Relaxed surfaces of LuScO2 (R-3m)

Miller indices refer to the conventional cell with roughly a = 3.5 Å, c = 18.4 Å. A slab's termination, or an adsorbate's site, needn't be the most stable one. Unless it was free, the lattice is the bulk crystal's, which may come from another functional.

A (0001) slab (6 Lu, 12 O and 6 Sc atoms), relaxed in r2SCAN with the first 12 atoms held:
24
Lattice="3.4655 0 0 0 6.0025 0 0 0 33.5341" pbc="T T F"
O 0 2.001 13.718
O 1.733 5.002 13.718
Lu 0 0 14.743
Lu 1.733 3.001 14.743
O 1.733 1 15.769
O 0 4.002 15.769
Sc 1.733 1 17.792
Sc 0 4.002 17.792
O 1.733 1 19.816
O 0 4.002 19.816
Lu 0 2.001 20.841
Lu 1.733 5.002 20.841
O 0 5.948 7.752
Lu 1.733 0.902 8.546
Lu 0 4.079 8.737
O 0 2.055 9.631
O 1.733 4.949 9.689
Sc 0 1.993 11.666
Sc 1.733 5.012 11.726
O 0 0.015 21.883
O 1.733 2.983 21.92
Sc 0 0.021 23.851
Sc 1.733 2.905 23.911
O 0 1.962 24.314

A (21-34) slab (10 Lu, 20 O and 10 Sc atoms), relaxed in r2SCAN:
40
Lattice="6.4179 0 0 1.8713 8.976 0 0 0 26.1234" pbc="T T F"
Sc 3.859 7.102 8.12
Lu 6.272 2.681 8.257
O 5.077 1.099 8.741
O 2.096 7.399 8.696
Sc 3.17 1.285 9.228
Lu 7.122 5.921 9.41
O 1.233 1.755 9.566
O 4.872 6.371 9.602
O 6.084 3.984 9.849
Lu 6.322 0.017 10.24
Sc 4.112 4.53 10.298
O 2.173 4.977 10.711
O 7.003 7.29 11.04
Sc 5.013 7.658 11.314
Lu 1.054 3.122 11.404
O 3.124 8.062 11.851
O 6.087 1.448 11.967
Sc 4.153 1.838 12.509
Lu 1.906 6.308 12.559
O 2.218 2.206 13.072
O 7.006 4.567 13.051
Lu 0.901 0.465 13.565
Sc 5.071 4.936 13.614
O 3.138 5.325 14.156
O 7.973 7.688 14.273
Lu 1.753 3.652 14.72
Sc 6.083 8.092 14.809
O 4.093 8.46 15.084
O 0.634 1.797 15.412
Sc 5.113 2.243 15.826
Lu 2.903 6.757 15.883
O 3.141 2.79 16.274
O 4.353 0.403 16.521
O 1.574 5.019 16.558
Lu 2.103 0.853 16.714
Sc 6.055 5.489 16.895
O 4.148 5.674 17.383
O 2.582 8.351 17.427
Lu 2.953 4.093 17.866
Sc 7.237 8.648 18.003

A (10-17) slab (14 Lu, 28 O and 14 Sc atoms), relaxed in r2SCAN:
56
Lattice="3.4655 0 0 0 18.5717 0 0 0 29.0365" pbc="T T F"
Sc 0.004 5.761 7.773
O 2.333 0.101 8.807
Lu 3.366 2.223 8.891
Lu 1.835 11.686 8.862
O 1.842 13.782 9.013
O 3.44 4.477 9.18
Sc 0.537 17.779 9.42
Sc 1.779 8.023 9.559
O 0.101 11.933 10.014
O 1.675 2.598 10.051
Lu 0.113 14.144 10.28
O 1.822 9.889 10.366
Lu 1.723 4.754 10.601
O 0.166 16.368 10.787
O 1.767 6.933 11.193
Sc 0.088 10.375 11.411
Sc 1.764 1.301 11.658
O 1.855 14.207 11.832
O 0.001 4.799 12.014
Lu 1.867 16.324 12.396
Lu 0.045 6.913 12.664
O 0.073 9.125 13.013
O 1.83 18.464 13.046
Sc 1.848 12.815 13.318
Sc 0.019 3.484 13.571
O 0.132 16.379 13.759
O 1.785 7.085 14.045
Lu 0.082 0.012 14.461
Lu 1.815 9.296 14.462
O 1.845 11.509 14.878
O 0.032 2.216 15.163
Sc 0.144 15.111 15.351
Sc 1.782 5.779 15.605
O 1.799 0.131 15.876
O 0.091 9.469 15.911
Lu 0.119 11.681 16.259
Lu 1.763 2.271 16.526
O 0.162 13.795 16.907
O 1.774 4.387 17.091
Sc 1.865 17.294 17.265
Sc 0.076 8.219 17.513
O 1.862 11.662 17.73
O 3.463 2.226 18.135
Lu 1.907 13.842 18.319
Lu 0.051 4.45 18.642
O 1.807 8.705 18.558
O 0.063 6.661 18.909
O 1.954 15.997 18.872
Sc 1.85 10.573 19.364
Sc 3.091 0.816 19.502
O 0.19 14.117 19.74
O 1.788 4.812 19.91
Lu 0.263 16.371 20.032
Lu 1.795 6.907 20.062
O 1.296 18.494 20.115
Sc 0.16 12.837 21.149

A (10-10) slab (11 Lu, 22 O and 11 Sc atoms), relaxed in r2SCAN:
44
Lattice="3.4655 0 0 0 18.2941 0 0 0 25.2442" pbc="T T F"
Sc 0 8.759 7.327
O 0 6.85 7.479
O 1.733 16.908 7.606
Lu 0 18.083 7.739
Lu 1.733 5.868 8.407
Sc 1.733 15.191 8.739
O 1.733 13.233 8.751
O 0 9.638 9.094
O 0 4.825 9.427
O 0 0.702 9.593
Sc 0 2.797 9.594
Lu 0 12.205 9.658
O 1.733 7.092 10.145
Sc 1.733 9.222 10.232
O 1.733 11.196 10.668
Lu 1.733 0.071 10.975
Lu 0 6.141 11.323
O 0 13.269 11.592
Sc 0 15.36 11.651
O 0 17.389 11.906
O 1.733 5.087 12.274
Sc 1.733 3.049 12.622
Lu 1.733 12.196 12.622
O 1.733 1.011 12.97
O 0 7.003 13.338
Sc 0 9.032 13.593
O 0 11.123 13.652
Lu 0 18.251 13.921
Lu 1.733 6.027 14.27
O 1.733 13.197 14.576
Sc 1.733 15.17 15.012
O 1.733 17.3 15.099
Lu 0 12.187 15.587
Sc 0 3.301 15.651
O 0 5.396 15.651
O 0 1.273 15.817
O 0 14.754 16.15
Sc 1.733 9.201 16.505
O 1.733 11.159 16.493
Lu 1.733 0.23 16.838
Lu 0 6.309 17.506
O 1.733 7.484 17.638
O 0 17.542 17.765
Sc 0 15.633 17.917

A (31-42) slab (13 Lu, 26 O and 13 Sc atoms), relaxed in r2SCAN:
52
Lattice="6.4179 0 0 2.6752 11.9215 0 0 0 25.5545" pbc="T T F"
Sc 1.939 2.579 7.772
Lu 3.519 8.577 7.925
O 6.556 2.079 8.071
O 3.114 6.68 8.495
Sc 7.684 5.887 8.68
Lu 6.327 0.052 8.776
O 5.841 5.211 8.927
O 2.338 9.805 9.169
O 3.039 2.483 9.357
Lu 5.306 3.21 9.53
O 4.873 8.611 9.545
Sc 6.808 9.19 9.487
O 5.142 1.012 10.212
Lu 4.549 6.403 10.202
Sc 3.17 0.559 10.261
O 3.917 11.846 10.418
Sc 2.249 3.707 11.007
O 4.156 4.386 11.014
Lu 3.64 9.702 11.134
O 6.713 3.113 11.223
O 3.27 7.593 11.699
Sc 7.753 6.982 11.911
Lu 6.434 1.028 12.029
O 5.827 6.365 12.114
O 8.762 10.806 12.585
Lu 5.482 4.24 12.777
Sc 6.82 10.2 12.777
O 4.878 9.595 12.969
O 5.137 2.114 13.44
Lu 4.531 7.452 13.526
Sc 3.211 1.497 13.643
O 1.276 0.887 13.855
O 4.252 5.366 14.332
Lu 3.582 10.699 14.421
O 6.809 4.094 14.541
Sc 2.297 4.772 14.547
O 3.304 8.555 15.136
O 5.822 7.467 15.342
Sc 7.795 7.92 15.294
Lu 6.416 2.076 15.353
Lu 5.659 5.27 16.025
O 8.766 11.79 16.009
Sc 6.831 11.211 16.067
O 1.508 5.997 16.197
O 4.884 10.595 16.386
O 5.124 3.268 16.627
Lu 4.637 8.427 16.778
Sc 3.281 2.592 16.875
O 1.433 1.799 17.06
O 4.408 6.4 17.483
Lu 3.703 11.824 17.629
Sc 2.608 5.901 17.783

A (1 0 -1 16) slab (10 Lu, 20 O and 10 Sc atoms), relaxed in r2SCAN with the first 16 atoms held:
40
Lattice="3.4655 0 0 0 17.1289 0 0 0 25.6789" pbc="T T F"
Lu 1.733 8.414 10.825
Sc 1.733 16.978 10.825
O 1.733 6.179 11.071
O 0 13.453 11.648
Sc 0 2.654 11.894
Lu 0 11.218 11.894
O 0 8.984 12.14
O 1.733 16.258 12.717
Sc 1.733 5.459 12.962
Lu 1.733 14.023 12.962
O 1.733 11.788 13.208
O 0 1.934 13.785
Sc 0 8.263 14.031
Lu 0 16.828 14.031
O 0 14.593 14.277
O 1.733 4.738 14.854
O 1.733 1.121 7.7
Sc 0 8.955 7.774
Lu 0 17.048 8.02
O 1.733 4.932 8.485
Sc 1.733 11.405 8.782
Lu 1.733 2.842 9.015
O 1.733 15.701 9.034
O 0 7.927 9.424
Lu 0 5.64 9.576
Sc 0 14.36 9.859
O 0 3.496 10.051
O 1.733 10.679 10.596
O 1.733 9.103 14.794
Sc 1.733 11.096 15.061
Lu 1.733 2.535 15.204
O 1.733 0.178 15.423
O 0 7.331 15.864
Sc 0 13.872 16.112
O 0 2.98 16.405
Lu 0 5.121 16.401
Lu 1.733 7.916 16.878
Sc 1.733 16.281 17.128
O 1.733 5.939 17.463
O 0 15.471 17.505

A (2 0 -2 17) slab (12 Lu, 24 O and 12 Sc atoms), relaxed in r2SCAN with the first 18 atoms held:
48
Lattice="3.4655 0 0 -1.7328 20.9281 0 0 0 26.5041" pbc="T T F"
Lu 0 13.611 11.451
O 0 15.835 11.784
Sc 1.733 19.453 11.888
O 1.733 2.143 11.993
Lu 1.733 4.367 12.325
O 1.733 6.59 12.658
Sc 0 10.208 12.763
O 1.733 13.827 12.867
Lu 1.733 16.05 13.2
O 1.733 18.274 13.533
Sc 1.733 0.964 13.637
O 0 4.582 13.742
Lu 0 6.806 14.074
O 0 9.029 14.407
Sc 1.733 12.647 14.512
O 0 16.266 14.616
Lu 0 18.489 14.949
O 0 20.713 15.282
Lu 0 8.939 8.271
O 0 10.986 8.311
Lu 0 20.527 9.005
O 1.733 1.651 9.208
Sc 0 5.46 9.356
O 1.733 9.106 9.424
Lu 1.733 11.468 9.566
O 1.733 5.938 9.991
O 1.733 13.515 10.123
Sc 0 17.106 10.236
O 1.733 20.648 10.186
Lu 0 1.954 10.547
O 1.733 17.699 10.785
O 0 4.104 10.895
Sc 1.733 7.724 10.971
O 0 11.39 11.135
O 1.733 2.566 14.968
Sc 0 3.451 15.358
O 1.733 7.015 15.516
O 0 13.31 15.519
Lu 1.733 9.259 15.766
O 1.733 11.387 16.193
Sc 0 15.219 16.279
O 1.733 18.778 16.356
Lu 1.733 20.893 16.608
Sc 1.733 6.043 17.201
O 0 9.587 17.229
Lu 0 11.846 17.288
Sc 1.733 17.568 17.881
Sc 0 8.399 18.729
